Relaxed crystal structures

AlTi3N2 (P63/mmc), relaxed in r2SCAN:
{"group": "P6_3/mmc", "cell": {"a": 2.981, "c": 18.476}, "sites": [["Al", "2b", 0, 0, 0.25], ["Ti", "2a", 0, 0, 0], ["Ti", "4f", "1/3", "2/3", 0.1294], ["N", "4f", "1/3", "2/3", 0.5673]]}

ScTi4N5 (C2/m), relaxed in r2SCAN:
{"group": "C2/m", "cell": {"a": 10.039, "b": 3.024, "c": 7.418, "beta": 119.47}, "sites": [["Sc", "2a", 0, 0, 0], ["Ti", "4i", 0.1968, 0, 0.7928], ["Ti", "4i", 0.3992, 0, 0.5967], ["N", "2c", 0, 0, 0.5], ["N", "4i", 0.2023, 0, 0.3058], ["N", "4i", 0.3951, 0, 0.1028]]}

Ti5CN4 (C2/m), relaxed in r2SCAN:
{"group": "C2/m", "cell": {"a": 9.973, "b": 3.004, "c": 7.368, "beta": 119.54}, "sites": [["C", "2a", 0, 0, 0], ["N", "4i", 0.1992, 0, 0.7963], ["N", "4i", 0.4003, 0, 0.5985], ["Ti", "2c", 0, 0, 0.5], ["Ti", "4i", 0.1955, 0, 0.2967], ["Ti", "4i", 0.3997, 0, 0.0962]]}
